Co3GeO4 (I-42m)

This crystal was derived from Cu3GeO4 (I-42m; itself a constructed crystal) by replacing Cu by Co.

Method
r2SCAN: meta-GGA DFT (our DFT code), gave the structure
HSE06: hybrid DFT (our DFT code), at the r2SCAN geometry

Computing times, on virtual CPUs of a shared AMD EPYC server
Method | k-points | One run
r2SCAN (our DFT code) | 11×11×11 | 3.1 min on 1 CPU
r2SCAN (VASP) | 11×11×11 | not given
TM (VASP) | 11×11×11 | not given
r2SCAN+rVV10 (our DFT code) | 11×11×11 | 66 s on 2 CPUs
HSE06 (our DFT code) | 9×9×9 | 77 s on 16 CPUs
HSEsol (our DFT code) | 6×6×6 | 50 s on 6 CPUs
RPA@r2SCAN (VASP) | n/a | not given
One run is the wall time to compute the 8-atom cell from scratch, at fixed geometry with those k-points, plus any analysis of its bands, orbitals and charges, which differs between methods. The RPA's time for a cell covers about twenty starts of its program, on the primitive cell and several k-meshes, which count as one run.

A machine-learned potential finds that this structure, once disturbed, distorts and gains at least 36 meV per atom. HSE06 tends to make a metal's bands too wide and its moments too large, so a GGA is often nearer to measurement. The density of states is a broadened average over interpolated bands, and can be 20% or more from the value at the Fermi level itself. Bulk Co3GeO4 was computed with parallel spins. At its relaxed geometry under PBEsol, the lower of two antiparallel starts ends about 220 meV per magnetic atom higher, and no other order was tried.

Structure
data_Co3GeO4
_symmetry_space_group_name_H-M 'I-42m'
_symmetry_Int_Tables_number 121
_cell_length_a 4.517
_cell_length_b 4.517
_cell_length_c 9.048
_cell_angle_alpha 90
_cell_angle_beta 90
_cell_angle_gamma 90
loop_
_atom_site_label
_atom_site_fract_x
_atom_site_fract_y
_atom_site_fract_z
O1 0.2727 0.2727 0.1143
Co1 0 0 0
Co2 0 0.5 0.25
Ge1 0 0 0.5

Properties
Property | Method and value
Formation energy (eV/atom) | r2SCAN gives −0.990
Spin moment per atom (μB) | r2SCAN gives 0.91, HSE06 gives 0.92
Volume per atom (Å³) | r2SCAN gives 11.54
Density of states at E_F (states/eV per atom) | r2SCAN gives 0.31, HSE06 gives 0.23

It has no band gap in r2SCAN, and the states at the Fermi level are mainly Co d. It has none in HSE06 either. LDA in the program GPAW disagrees on the density of states at E_F, giving 0.75 states/eV per atom. PBEsol in our DFT code disagrees on the formation energy, giving −0.716 eV/atom. Local-orbital LDA in the program CP2K has no result, as it didn't converge within the allowed steps. PBEsol+DMFT in the program w2dynamics has no result, as it moved more charge than its fixed density allows.

Stability
At 0 K, the machine-learned potential SevenNet-0 finds no imaginary vibration in a supercell of 64 atoms. The RPA's numerical error is about 5 meV per atom in a crystal with a clear gap and 15 in one without (40 in a magnetic metal), or at times three times that, so it doesn't resolve smaller differences. Its formation energies count from magnetic elements whose own energies can be 0.1 to 0.2 eV per atom off. In RPA@r2SCAN (VASP), at the r2SCAN geometry, this crystal's formation energy from the elements is −0.966 eV/atom.